Relaxed crystal structures

Cu2AlS3 (Cc), relaxed in r2SCAN+rVV10:
{"group": "Cc", "cell": {"a": 6.438, "b": 11.121, "c": 6.379, "beta": 109.74}, "sites": [["Cu", "4a", 0, 0.0829, 0], ["Cu", "4a", 0.0131, 0.2492, 0.5022], ["Al", "4a", 0.0159, 0.4145, 0.0099], ["S", "4a", 0.384, 0.0817, 0.13], ["S", "4a", 0.3858, 0.2503, 0.6278], ["S", "4a", 0.3861, 0.4155, 0.127]]}

MgAl2S4 (Pnma), relaxed in r2SCAN+rVV10:
{"group": "Pnma", "cell": {"a": 12.496, "b": 7.208, "c": 5.914}, "sites": [["Mg", "4c", 0.2347, 0.25, 0.4984], ["Al", "4a", 0, 0, 0], ["Al", "4c", 0.4147, 0.25, 0.9101], ["S", "4c", 0.0744, 0.25, 0.7709], ["S", "4c", 0.4157, 0.25, 0.2869], ["S", "8d", 0.1585, 0.504, 0.2395]]}

YSb3Se6 (P21/m), relaxed in r2SCAN+rVV10:
{"group": "P2_1/m", "cell": {"a": 11.84, "b": 3.966, "c": 12.062, "beta": 101.63}, "sites": [["Y", "2e", 0.185, 0.25, 0.0266], ["Sb", "2e", 0.3383, 0.25, 0.4181], ["Sb", "2e", 0.5887, 0.25, 0.1595], ["Sb", "2e", 0.9723, 0.25, 0.7025], ["Se", "2e", 0.1207, 0.25, 0.452], ["Se", "2e", 0.2583, 0.25, 0.7934], ["Se", "2e", 0.6133, 0.25, 0.432], ["Se", "2e", 0.622, 0.25, 0.9529], ["Se", "2e", 0.7849, 0.25, 0.7837], ["Se", "2e", 0.9623, 0.25, 0.1083]]}

YSb3Se6 (P21/m), relaxed in r2SCAN+rVV10:
{"group": "P2_1/m", "cell": {"a": 11.74, "b": 3.966, "c": 11.563, "beta": 91}, "sites": [["Y", "2e", 0.6584, 0.75, 0.4912], ["Sb", "2e", 0.5447, 0.25, 0.18], ["Sb", "2e", 0.0216, 0.25, 0.3163], ["Sb", "2e", 0.1542, 0.75, 0.0416], ["Se", "2e", 0.6315, 0.75, 0.0532], ["Se", "2e", 0.7216, 0.25, 0.3215], ["Se", "2e", 0.4466, 0.75, 0.3692], ["Se", "2e", 0.1263, 0.75, 0.4464], ["Se", "2e", 0.2158, 0.25, 0.1976], ["Se", "2e", 0.9496, 0.75, 0.1311]]}

YSb3Se6 (P21/m), relaxed in r2SCAN+rVV10:
{"group": "P2_1/m", "cell": {"a": 11.042, "b": 4.036, "c": 12.823, "beta": 92.23}, "sites": [["Y", "2e", 0.025, 0.25, 0.1381], ["Sb", "2e", 0.178, 0.25, 0.5557], ["Sb", "2e", 0.5149, 0.25, 0.3613], ["Sb", "2e", 0.6747, 0.25, 0.9531], ["Se", "2e", 0.1352, 0.25, 0.941], ["Se", "2e", 0.3364, 0.25, 0.7157], ["Se", "2e", 0.465, 0.25, 0.1217], ["Se", "2e", 0.6477, 0.25, 0.5388], ["Se", "2e", 0.8117, 0.25, 0.7882], ["Se", "2e", 0.9542, 0.25, 0.3603]]}
